Relaxed structures from a DFT study of interstitial Na at the I1 stacking fault on (0001) in InN (P63mc)

They can include metastable forms and reference structures, such as a clean host or a free molecule. Learned potentials proposed many of the starting structures, and made any amorphous part.

A guest at one site (In108N108Na, charge +1), relaxed in r2SCAN:
217
Lattice="10.6427 -6.1446 0 0 12.2892 0 -1.7738 1.0241 25.7689" pbc="T T T"
In 8.869 -3.076 -0.001
In 3.549 -0.004 0.001
In 7.096 -0.004 0.002
In 1.775 3.069 0.001
In 5.323 3.069 0
In 8.87 3.068 0.002
In 0.001 6.141 0.001
In 3.549 6.14 0.002
In 7.096 6.141 0.001
In 1.774 9.212 0
In 5.322 9.213 0.002
In 0 12.285 0.001
N 8.869 -3.076 2.167
N 3.549 -0.004 2.167
N 7.096 -0.005 2.168
N 1.775 3.068 2.167
N 5.322 3.069 2.167
N 8.87 3.069 2.168
N 0.001 6.141 2.168
N 3.548 6.14 2.168
N 7.095 6.14 2.168
N 1.774 9.213 2.167
N 5.323 9.213 2.168
N 0.001 12.285 2.167
In 5.322 -1.028 2.858
In 8.871 -1.028 2.856
In 0.001 2.044 2.855
In 3.548 2.044 2.856
In 7.096 2.044 2.854
In 1.774 5.116 2.856
In 5.322 5.116 2.858
In 8.87 5.117 2.856
In 0.001 8.189 2.858
In 3.548 8.189 2.854
In 7.097 8.188 2.856
In 1.775 11.262 2.856
N 1.776 -1.026 5.025
N 5.323 -1.028 5.029
N 8.872 -1.028 5.026
N 0.001 2.044 5.024
N 3.547 2.043 5.026
N 7.096 2.044 5.023
N 1.773 5.116 5.026
N 5.322 5.116 5.029
N 8.869 5.118 5.026
N 0.001 8.19 5.029
N 3.549 8.189 5.023
N 7.098 8.187 5.026
In 8.871 -3.077 5.71
In 3.549 -0.004 5.714
In 7.099 -0.003 5.708
In 1.774 3.068 5.709
In 5.322 3.065 5.708
In 8.868 3.07 5.708
In 0.001 6.141 5.714
In 3.546 6.142 5.708
In 7.096 6.141 5.714
In 1.777 9.215 5.708
In 5.323 9.21 5.708
In 0.001 12.286 5.709
N 8.872 -3.077 7.882
N 0.001 -0.002 7.882
N 3.551 -0.005 7.89
N 7.103 -0.002 7.88
N 1.773 3.067 7.882
N 5.321 3.061 7.88
N 8.865 3.073 7.88
N 0.001 6.144 7.89
N 3.542 6.143 7.88
N 7.093 6.139 7.89
N 1.78 9.218 7.88
N 5.324 9.206 7.88
In 5.333 -1.034 8.55
In 5.312 5.11 8.55
In 0.001 8.201 8.55
In 7.1 -4.099 8.566
In 8.87 -1.032 8.566
In 0.001 2.044 8.569
In 3.545 2.046 8.566
In 7.096 2.044 8.568
In 1.775 5.113 8.565
In 8.873 5.119 8.565
In 3.549 8.189 8.568
In 1.772 11.264 8.565
N 7.106 -4.103 10.744
N 1.773 -1.018 10.744
N 5.351 -1.044 10.721
N 8.878 -1.034 10.744
N 0.001 2.045 10.742
N 3.539 2.041 10.744
N 7.096 2.045 10.745
N 1.767 5.11 10.744
N 5.294 5.1 10.721
N 8.872 5.127 10.744
N 0.001 8.222 10.721
N 3.549 8.189 10.745
In 8.877 -3.08 11.441
In 0.001 0.005 11.441
In 3.58 -0.022 11.369
In 7.107 -0.006 11.427
In 1.768 3.065 11.441
In 5.315 3.06 11.427
In 8.867 3.08 11.427
In 3.538 6.138 11.427
In 7.065 6.123 11.369
In 0.001 6.177 11.369
In 1.778 9.224 11.427
In 5.33 9.205 11.427
N 3.663 -0.069 13.55
N 6.982 6.075 13.55
N 0.001 6.273 13.55
N 8.916 -3.102 13.647
N 0.001 0.049 13.647
N 7.13 -0.018 13.608
N 1.73 3.043 13.647
N 5.293 3.046 13.608
N 8.865 3.105 13.608
N 3.515 6.127 13.608
N 1.78 9.25 13.608
N 5.352 9.191 13.608
In 1.947 0.921 14.203
In 0.001 4.292 14.204
In 8.698 7.066 14.203
In 7.119 -2.065 14.313
In 5.371 1.008 14.312
In 8.857 1.069 14.312
In 3.526 4.08 14.313
In 7.061 4.057 14.312
In 1.788 7.213 14.312
In 5.274 7.153 14.312
In 3.584 10.202 14.313
In 0.001 10.264 14.313
Na 0.001 2.045 15.403
N 8.883 -5.116 16.442
N 1.762 1.028 16.442
N 0.001 4.078 16.442
N 7.071 -2.037 16.481
N 5.315 1.025 16.478
N 8.87 1.012 16.478
N 3.573 4.107 16.481
N 7.104 4.097 16.478
N 1.775 7.156 16.478
N 5.33 7.17 16.478
N 0.001 10.209 16.481
N 3.541 10.242 16.478
In 8.806 -3.039 17.233
In 3.538 0.003 17.178
In 7.087 0.006 17.184
In 1.839 3.106 17.233
In 5.336 3.072 17.184
In 8.866 3.056 17.184
In 0.001 6.129 17.178
In 7.107 6.147 17.178
In 3.558 6.151 17.184
In 1.779 9.2 17.184
In 5.309 9.217 17.184
In 0.001 12.212 17.233
N 3.545 -0.002 19.341
N 7.094 -0.003 19.348
N 5.324 3.07 19.347
N 8.87 3.066 19.348
N 0.001 6.137 19.341
N 3.551 6.142 19.348
N 7.1 6.143 19.341
N 1.775 9.211 19.347
N 5.32 9.215 19.347
N 8.864 -3.073 19.373
N 1.781 3.072 19.372
N 0.001 12.279 19.372
In 5.32 1.022 20.047
In 8.869 1.018 20.047
In 7.099 4.094 20.047
In 1.775 7.162 20.047
In 5.325 7.167 20.047
In 3.546 10.238 20.047
In 7.082 -2.044 20.063
In 1.779 1.018 20.061
In 0.001 4.098 20.061
In 3.563 4.101 20.063
In 8.865 7.162 20.061
In 0.001 10.221 20.063
N 7.094 -2.051 22.221
N 1.775 1.02 22.219
N 5.321 1.021 22.211
N 8.87 1.019 22.211
N 0.001 4.093 22.219
N 3.551 4.094 22.221
N 7.097 4.093 22.211
N 1.774 7.164 22.211
N 5.323 7.165 22.211
N 8.87 7.165 22.219
N 0.001 10.235 22.221
N 3.547 10.238 22.211
In 8.869 -3.075 22.914
In 3.55 -0.005 22.913
In 7.095 -0.001 22.912
In 1.776 3.069 22.914
In 5.325 3.068 22.913
In 8.868 3.067 22.912
In 0.001 6.143 22.913
In 3.549 6.144 22.912
In 7.094 6.14 22.913
In 1.777 9.211 22.913
In 5.319 9.212 22.912
In 0.001 12.284 22.914
N 8.87 -3.076 25.078
N 3.549 -0.004 25.077
N 7.096 -0.003 25.076
N 1.775 3.068 25.078
N 5.323 3.068 25.077
N 8.869 3.068 25.076
N 0.001 6.141 25.077
N 3.548 6.142 25.076
N 7.096 6.14 25.077
N 1.775 9.212 25.077
N 5.321 9.213 25.076
N 0.001 12.285 25.078

A guest at one site (In108N108Na, charge +1), relaxed in r2SCAN:
217
Lattice="10.6427 -6.1446 0 0 12.2892 0 -1.7738 1.0241 25.7689" pbc="T T T"
In 5.323 -3.072 -0.001
In 8.871 -3.072 0.003
In 0 0.001 0.001
In 3.547 0.001 -0.001
In 7.096 0 -0.001
In 1.774 3.073 0.001
In 5.321 3.072 -0.001
In 8.869 3.074 -0.001
In 0.001 6.144 0.001
In 3.547 6.145 -0.001
In 7.097 6.145 0.001
In 1.774 9.219 -0.001
N 5.323 -3.072 2.166
N 8.871 -3.072 2.171
N 0 0.002 2.17
N 3.547 0.001 2.168
N 7.097 0 2.166
N 1.773 3.072 2.17
N 5.321 3.072 2.167
N 8.869 3.075 2.166
N 0.001 6.144 2.169
N 3.546 6.145 2.166
N 7.097 6.146 2.169
N 1.774 9.219 2.167
In 5.322 -1.023 2.847
In 7.096 2.049 2.848
In 5.321 5.121 2.847
In 0.001 8.194 2.847
In 3.548 8.194 2.848
In 7.096 -4.095 2.854
In 1.774 -1.023 2.853
In 8.869 -1.024 2.854
In 0.001 2.049 2.858
In 3.547 2.049 2.853
In 1.775 5.12 2.854
In 8.87 5.121 2.854
N 7.096 -4.094 5.026
N 1.773 -1.024 5.026
N 5.323 -1.023 5.016
N 8.868 -1.024 5.026
N 0.001 2.049 5.033
N 7.096 2.049 5.017
N 3.548 2.05 5.026
N 1.776 5.121 5.026
N 5.322 5.121 5.016
N 8.871 5.121 5.026
N 0.001 8.194 5.016
N 3.548 8.194 5.017
In 5.318 -3.069 5.699
In 8.868 -3.071 5.71
In 0.001 -0.001 5.71
In 3.551 -0.001 5.697
In 7.092 0.003 5.699
In 1.776 3.074 5.71
In 5.325 3.076 5.699
In 8.87 3.069 5.699
In 0.001 6.149 5.697
In 3.552 6.147 5.699
In 7.093 6.144 5.697
In 1.774 9.214 5.699
N 5.315 -3.067 7.872
N 8.865 -3.068 7.89
N 3.556 -0.003 7.87
N 7.089 0.005 7.872
N 1.78 3.076 7.89
N 5.329 3.077 7.872
N 8.87 3.065 7.872
N 3.555 6.15 7.872
N 7.089 6.141 7.87
N 0.001 6.154 7.87
N 1.775 9.21 7.872
N 0.001 12.285 7.89
In 1.788 -1.033 8.538
In 8.868 -1.006 8.538
In 3.564 2.043 8.538
In 1.777 5.138 8.538
In 8.856 5.111 8.538
In 7.081 8.187 8.538
In 5.326 -1.025 8.564
In 0.001 2.049 8.556
In 7.096 2.049 8.56
In 5.319 5.119 8.564
In 0.001 8.198 8.564
In 3.548 8.194 8.56
N 5.325 -1.024 10.739
N 8.862 -0.981 10.716
N 0.001 2.049 10.731
N 3.589 2.036 10.716
N 7.096 2.049 10.733
N 5.32 5.12 10.739
N 8.838 5.093 10.716
N 1.783 5.164 10.716
N 0.001 8.197 10.739
N 3.549 8.194 10.733
N 7.056 8.18 10.716
N 1.807 11.238 10.716
In 8.767 -3.012 11.336
In 1.878 3.133 11.336
In 0.001 12.171 11.336
In 3.554 -0.002 11.431
In 7.082 0.016 11.438
In 5.342 3.078 11.438
In 8.864 3.054 11.438
In 7.091 6.143 11.431
In 0.001 6.152 11.431
In 3.562 6.161 11.438
In 1.781 9.198 11.438
In 5.302 9.222 11.438
Na 0.001 2.049 12.893
N 8.873 -3.073 13.615
N 0.001 0.005 13.615
N 3.591 -0.024 13.608
N 7.111 -0.002 13.613
N 1.771 3.071 13.615
N 5.313 3.062 13.613
N 8.865 3.088 13.613
N 3.534 6.143 13.613
N 7.053 6.121 13.608
N 0.001 6.195 13.608
N 1.78 9.232 13.613
N 5.332 9.207 13.613
In 7.099 -2.049 14.319
In 5.347 1.02 14.326
In 8.862 1.049 14.326
In 3.546 4.096 14.319
In 7.079 4.079 14.326
In 1.782 7.194 14.326
In 5.297 7.164 14.326
In 0.001 10.245 14.319
In 3.566 10.223 14.326
In 1.885 0.961 14.414
In 0.001 4.225 14.414
In 8.759 7.106 14.414
N 3.553 -2.049 16.491
N 7.097 -2.048 16.486
N 1.789 1.017 16.542
N 5.326 1.022 16.491
N 8.871 1.03 16.491
N 0.001 4.114 16.542
N 3.547 4.096 16.486
N 7.091 4.096 16.491
N 1.774 7.174 16.491
N 5.319 7.166 16.491
N 8.856 7.161 16.542
N 0.001 10.243 16.486
In 5.326 -3.075 17.192
In 8.86 -3.066 17.21
In 3.574 -0.014 17.222
In 7.101 0 17.192
In 1.784 3.079 17.21
In 5.319 3.069 17.193
In 8.868 3.078 17.192
In 3.543 6.145 17.192
In 7.07 6.131 17.222
In 0.001 6.175 17.222
In 1.776 9.223 17.193
In 0.001 12.279 17.21
N 5.323 -3.073 19.356
N 8.869 -3.071 19.367
N 0.001 0 19.367
N 3.554 -0.002 19.375
N 7.098 0 19.356
N 1.775 3.074 19.367
N 5.321 3.072 19.356
N 8.869 3.075 19.356
N 3.547 6.145 19.356
N 7.09 6.142 19.375
N 0.001 6.152 19.375
N 1.775 9.219 19.356
In 8.868 -5.12 20.06
In 7.093 -2.046 20.059
In 1.776 1.024 20.06
In 5.328 1.026 20.061
In 8.866 1.029 20.061
In 0.001 4.099 20.06
In 3.551 4.099 20.06
In 7.094 4.092 20.061
In 1.778 7.173 20.061
In 5.317 7.171 20.061
In 0.001 10.239 20.06
In 3.55 10.236 20.061
N 8.869 -5.12 22.222
N 3.549 -2.049 22.224
N 7.095 -2.047 22.222
N 1.775 1.025 22.222
N 5.324 1.025 22.224
N 8.868 1.026 22.223
N 0 4.097 22.222
N 3.549 4.098 22.222
N 7.096 4.096 22.224
N 1.775 7.17 22.224
N 5.32 7.17 22.223
N 0 10.241 22.222
In 5.323 -3.072 22.917
In 8.869 -3.071 22.915
In 0 0.001 22.914
In 3.549 0 22.913
In 7.096 0 22.917
In 1.774 3.073 22.914
In 5.322 3.073 22.917
In 8.87 3.073 22.917
In 0 6.146 22.913
In 3.548 6.145 22.917
In 7.095 6.145 22.913
In 1.774 9.218 22.917
N 5.323 -3.072 25.082
N 8.869 -3.072 25.08
N 0 0.002 25.079
N 3.548 0.001 25.08
N 7.096 0 25.082
N 1.773 3.073 25.079
N 5.322 3.073 25.081
N 8.87 3.073 25.082
N 0 6.145 25.079
N 3.548 6.145 25.082
N 7.096 6.146 25.079
N 1.774 9.218 25.081

A guest at one site (In108N108Na, charge +1), relaxed in r2SCAN:
217
Lattice="10.6427 -6.1446 0 0 12.2892 0 -1.7738 1.0241 25.7689" pbc="T T T"
In 0.001 0.001 0.002
In 3.547 0.001 0.002
In 1.774 3.072 0.002
N 7.115 0 2.143
N 8.859 3.055 2.143
N 7.075 6.145 2.143
N -0.01 6.163 2.143
N 3.557 6.163 2.143
N 5.331 9.2 2.143
N 8.877 -3.077 2.169
N 3.556 -0.004 2.188
N 1.774 3.082 2.189
N 5.313 3.068 2.169
N 1.774 9.227 2.169
N -0.009 12.285 2.189
In 5.356 -1.044 2.789
In 8.88 -1.025 2.842
In 7.088 2.04 2.842
In 5.31 5.119 2.842
In 8.834 5.101 2.789
In 1.774 5.161 2.789
In -0.004 8.204 2.842
In 3.551 8.204 2.842
In 7.102 8.184 2.842
In 1.774 -1.021 2.868
In 0.002 2.047 2.869
In 3.545 2.047 2.868
N 5.436 -1.09 4.962
N 8.904 -1.037 5.017
N 7.066 2.025 5.017
N 5.286 5.108 5.017
N 8.754 5.054 4.962
N 1.774 5.254 4.962
N -0.007 8.231 5.017
N 3.554 8.231 5.017
N 7.124 8.169 5.017
N 1.773 -0.971 5.065
N 0.045 2.023 5.065
N 3.502 2.022 5.065
In 3.719 -0.099 5.608
In 1.773 3.271 5.608
In -0.172 12.191 5.608
In 8.89 -3.084 5.718
In 7.144 -0.012 5.718
In 8.833 3.037 5.718
In 5.299 3.06 5.718
In 7.046 6.132 5.718
In -0.014 6.194 5.718
In 3.561 6.194 5.718
In 1.773 9.242 5.718
In 5.357 9.181 5.718
Na 1.773 1.025 6.812
N 0.012 0.008 7.849
N 3.534 0.008 7.849
N 1.773 3.058 7.849
N 5.313 -3.068 7.884
N 8.843 -3.057 7.886
N 7.087 0.005 7.884
N 5.346 3.087 7.886
N 8.876 3.077 7.884
N -0.001 6.136 7.884
N 3.548 6.136 7.884
N 7.102 6.15 7.884
N 1.773 9.188 7.886
In 5.31 -1.018 8.584
In 8.859 -1.013 8.59
In -0.065 2.086 8.639
In 3.612 2.086 8.64
In 7.108 2.052 8.591
In 1.773 5.109 8.584
In 5.33 5.131 8.59
In 8.879 5.127 8.584
In -0.004 8.18 8.59
In 3.551 8.18 8.591
In 7.081 8.196 8.59
In 1.773 11.191 8.639
N 5.317 -1.021 10.747
N 1.774 5.116 10.747
N 8.873 5.123 10.747
N 7.093 -4.094 10.754
N 8.866 -1.022 10.754
N -0.007 2.052 10.779
N 3.554 2.052 10.779
N 7.097 2.05 10.754
N 5.324 5.122 10.754
N 0 8.191 10.754
N 3.547 8.191 10.754
N 1.774 11.258 10.779
In 5.318 -3.07 11.456
In 8.854 -3.063 11.472
In 3.552 -0.002 11.471
In 7.092 0.002 11.456
In 1.773 3.078 11.47
In 5.336 3.081 11.473
In 8.872 3.074 11.456
In -0.001 6.142 11.456
In 3.548 6.142 11.456
In 7.098 6.147 11.456
In 1.774 9.2 11.473
In -0.005 12.287 11.47
N 5.32 -3.071 13.625
N 8.866 -3.07 13.636
N 0 0 13.634
N 3.548 0 13.634
N 7.094 0.001 13.625
N 1.774 3.073 13.634
N 5.324 3.075 13.637
N 8.87 3.074 13.625
N 0 6.144 13.625
N 3.547 6.144 13.625
N 7.096 6.146 13.625
N 1.774 9.214 13.637
In 8.867 -5.119 14.334
In 7.091 -2.045 14.334
In 1.774 1.025 14.336
In 5.323 1.025 14.335
In 8.869 1.025 14.328
In -0.002 4.098 14.334
In 3.549 4.098 14.335
In 7.099 4.1 14.334
In 1.774 7.164 14.334
In 5.321 7.169 14.328
In -0.001 10.24 14.335
In 3.548 10.24 14.335
N 8.869 -5.12 16.497
N 3.548 -2.048 16.499
N 7.094 -2.047 16.498
N 1.774 1.025 16.499
N 5.322 1.025 16.499
N 8.869 1.025 16.494
N 0 4.097 16.497
N 3.548 4.097 16.499
N 7.096 4.098 16.498
N 1.774 7.168 16.498
N 5.321 7.169 16.494
N 0 10.241 16.499
In 5.321 -3.073 17.191
In 8.869 -3.072 17.19
In 0 0.001 17.191
In 3.548 0.001 17.191
In 7.096 0.001 17.191
In 1.773 3.073 17.191
In 5.322 3.073 17.19
In 8.869 3.072 17.191
In -0.001 6.145 17.191
In 3.549 6.146 17.191
In 7.095 6.146 17.191
In 1.774 9.217 17.19
N 5.322 -3.072 19.358
N 8.871 -3.072 19.357
N 0 0.003 19.357
N 3.547 0.001 19.358
N 7.096 0.001 19.358
N 1.773 3.072 19.357
N 5.322 3.073 19.358
N 8.869 3.073 19.358
N 0 6.144 19.357
N 3.548 6.145 19.358
N 7.096 6.146 19.357
N 1.774 9.218 19.358
In 8.87 -5.119 20.049
In 3.548 -2.047 20.046
In 7.098 -2.049 20.044
In 1.773 1.025 20.049
In 5.321 1.024 20.046
In 8.87 1.025 20.047
In 0 4.096 20.049
In 3.546 4.096 20.044
In 7.095 4.098 20.046
In 1.773 7.169 20.046
In 5.322 7.169 20.047
In 0 10.244 20.044
N 8.87 -5.119 22.22
N 7.1 -2.05 22.214
N 3.549 -2.046 22.216
N 1.773 1.025 22.22
N 5.321 1.023 22.216
N 8.871 1.025 22.217
N 0 4.096 22.22
N 3.543 4.094 22.214
N 7.094 4.099 22.216
N 1.772 7.169 22.216
N 5.323 7.168 22.217
N 0 10.247 22.214
In 5.325 -3.071 22.895
In 8.871 -3.073 22.909
In 0 0.003 22.909
In 3.546 0.002 22.904
In 7.096 -0.002 22.895
In 1.772 3.072 22.909
In 5.319 3.074 22.895
In 8.871 3.075 22.895
In 0 6.143 22.905
In 3.547 6.142 22.895
In 7.098 6.146 22.905
In 1.772 9.22 22.895
N 5.328 -3.071 25.066
N 8.873 -3.074 25.084
N 0 0.005 25.084
N 3.545 0.002 25.08
N 7.098 -0.005 25.066
N 1.77 3.071 25.084
N 5.315 3.074 25.066
N 8.873 3.078 25.066
N 0 6.143 25.08
N 3.545 6.139 25.066
N 7.098 6.146 25.08
N 1.77 9.223 25.066
In 5.329 1.026 25.741
In 8.864 1.031 25.741
In 7.092 4.09 25.741
In 1.779 7.175 25.741
In 5.314 7.17 25.741
In 3.55 10.235 25.741
In 7.098 -2.049 25.761
In 3.544 4.095 25.761
In 0 10.245 25.761

A guest at one site (In108N108Na, charge +1), relaxed in r2SCAN:
217
Lattice="10.6427 -6.1446 0 0 12.2892 0 -1.7738 1.0241 25.7689" pbc="T T T"
In 8.871 -3.073 -0.002
In 0.002 0.002 0.002
In 3.546 0.002 0.002
In 1.774 3.071 0.002
In 5.319 3.072 -0.002
In 1.774 9.22 -0.002
N 5.319 -3.065 2.159
N 8.871 -3.073 2.174
N 0.004 0.003 2.178
N 3.544 0.003 2.177
N 7.088 0 2.159
N 1.774 3.069 2.178
N 5.319 3.072 2.174
N 8.871 3.079 2.159
N 0.004 6.14 2.159
N 3.543 6.14 2.159
N 7.101 6.144 2.159
N 1.774 9.22 2.174
In 8.866 -1.016 2.834
In 7.103 2.048 2.834
In 5.324 5.128 2.834
In -0.005 8.188 2.834
In 3.552 8.188 2.834
In 7.088 8.193 2.834
In 1.774 -1.023 2.864
In 5.318 -1.022 2.854
In 0 2.049 2.864
In 3.547 2.049 2.864
In 1.774 5.118 2.854
In 8.872 5.123 2.854
N 5.313 -1.018 5.032
N 8.859 -1.006 5.006
N 7.116 2.049 5.006
N 1.774 5.112 5.032
N 5.332 5.139 5.006
N 8.877 5.126 5.032
N -0.01 8.176 5.006
N 3.558 8.176 5.006
N 7.075 8.194 5.006
N -0.008 2.054 5.051
N 3.556 2.054 5.051
N 1.774 11.256 5.051
In 8.834 -3.051 5.651
In 0.002 0.002 5.73
In 3.545 0.002 5.73
In 7.088 0.01 5.705
In 1.774 3.071 5.73
In 5.356 3.093 5.651
In 8.88 3.075 5.705
In -0.004 6.135 5.705
In 3.552 6.135 5.705
In 7.102 6.154 5.705
In 1.774 9.177 5.651
In 5.31 9.219 5.705
N 8.754 -3.005 7.824
N 5.436 3.14 7.824
N 1.774 9.085 7.824
N 0.045 0.027 7.927
N 3.503 0.027 7.927
N 7.066 0.025 7.879
N 1.774 3.021 7.927
N 8.905 3.086 7.879
N -0.006 6.108 7.879
N 3.554 6.108 7.879
N 7.124 6.17 7.879
N 5.286 9.231 7.879
In -0.171 2.148 8.47
In 3.719 2.148 8.47
In 1.774 11.068 8.47
In 5.301 -1.011 8.581
In 8.833 -0.987 8.581
In 7.144 2.062 8.581
In 1.774 5.097 8.581
In 8.89 5.133 8.581
In 5.357 5.157 8.581
In -0.013 8.145 8.581
In 3.561 8.145 8.581
In 7.046 8.207 8.581
Na 1.774 1.025 9.675
N 7.103 -4.099 10.746
N 1.774 -1.009 10.71
N 5.348 -1.039 10.749
N 8.876 -1.027 10.746
N 0.012 2.042 10.71
N 3.536 2.042 10.71
N 7.088 2.045 10.746
N 5.315 5.117 10.746
N 8.842 5.106 10.749
N 1.774 5.152 10.749
N 0 8.202 10.746
N 3.548 8.202 10.746
In 8.879 -3.077 11.45
In 5.311 3.067 11.45
In 1.774 9.23 11.45
In 3.613 -0.037 11.502
In 7.109 -0.001 11.456
In 1.774 3.149 11.502
In 8.861 3.062 11.456
In 7.081 6.144 11.456
In -0.005 6.159 11.456
In 3.553 6.159 11.456
In 5.33 9.206 11.456
In -0.065 12.252 11.502
N 5.322 -3.073 13.625
N 8.872 -3.073 13.619
N 3.553 -0.002 13.647
N 7.097 0.001 13.625
N 1.774 3.079 13.647
N 5.319 3.071 13.619
N 8.868 3.072 13.625
N -0.001 6.147 13.625
N 3.548 6.147 13.625
N 7.094 6.145 13.625
N 1.774 9.221 13.619
N -0.005 12.287 13.647
In 8.858 -5.115 14.342
In 7.096 -2.048 14.328
In 1.774 1.025 14.334
In 5.332 1.03 14.342
In 8.869 1.025 14.335
In -0.009 4.104 14.342
In 3.557 4.104 14.342
In 7.094 4.097 14.328
In 1.774 7.17 14.328
In 5.321 7.169 14.335
In -0.001 10.23 14.342
In 3.549 10.23 14.342
N 8.867 -5.119 16.501
N 3.547 -2.049 16.501
N 7.096 -2.048 16.492
N 1.774 1.025 16.495
N 5.323 1.026 16.501
N 8.869 1.025 16.497
N -0.002 4.098 16.501
N 3.549 4.098 16.501
N 7.094 4.097 16.492
N 1.774 7.17 16.492
N 5.321 7.169 16.497
N 0 10.24 16.501
In 5.324 -3.072 17.195
In 8.867 -3.07 17.197
In 0 0.001 17.193
In 3.548 0.001 17.194
In 7.097 -0.001 17.195
In 1.774 3.073 17.193
In 5.323 3.074 17.198
In 8.866 3.073 17.195
In 0.001 6.148 17.195
In 3.547 6.148 17.195
In 7.093 6.143 17.195
In 1.774 9.216 17.198
N 5.322 -3.071 19.36
N 8.869 -3.071 19.36
N 0 0.001 19.357
N 3.547 0.001 19.359
N 7.095 0 19.36
N 1.774 3.073 19.357
N 5.322 3.073 19.361
N 8.868 3.073 19.36
N 0 6.146 19.36
N 3.547 6.146 19.36
N 7.095 6.145 19.36
N 1.774 9.217 19.361
In 8.869 -5.12 20.052
In 3.548 -2.047 20.052
In 7.095 -2.048 20.054
In 1.773 1.025 20.052
In 5.321 1.024 20.052
In 8.869 1.025 20.053
In 0 4.097 20.052
In 3.546 4.097 20.052
In 7.095 4.097 20.054
In 1.774 7.169 20.054
In 5.321 7.169 20.053
In -0.001 10.243 20.052
N 8.87 -5.119 22.219
N 3.547 -2.047 22.22
N 7.096 -2.048 22.221
N 1.772 1.026 22.219
N 5.321 1.025 22.22
N 8.869 1.025 22.22
N 0 4.095 22.219
N 3.546 4.096 22.219
N 7.095 4.097 22.221
N 1.773 7.169 22.221
N 5.321 7.17 22.22
N 0 10.243 22.219
In 5.322 -3.071 22.908
In 8.87 -3.072 22.911
In 0 0.002 22.911
In 3.545 0.002 22.906
In 7.095 0 22.908
In 1.773 3.073 22.911
In 5.32 3.074 22.908
In 8.87 3.073 22.908
In 0 6.143 22.907
In 3.548 6.144 22.908
In 7.097 6.147 22.907
In 1.773 9.218 22.908
N 5.322 -3.07 25.079
N 8.87 -3.072 25.082
N 0 0.002 25.082
N 3.543 0.004 25.076
N 7.094 -0.001 25.079
N 1.772 3.072 25.082
N 5.32 3.075 25.078
N 8.871 3.073 25.079
N 0 6.14 25.076
N 3.548 6.144 25.079
N 7.1 6.148 25.076
N 1.772 9.218 25.078
In 3.546 -2.045 25.757
In 5.318 1.024 25.757
In 7.096 4.1 25.757
In -1.772 7.167 25.757
In 1.772 7.167 25.757
In 5.324 7.169 25.757
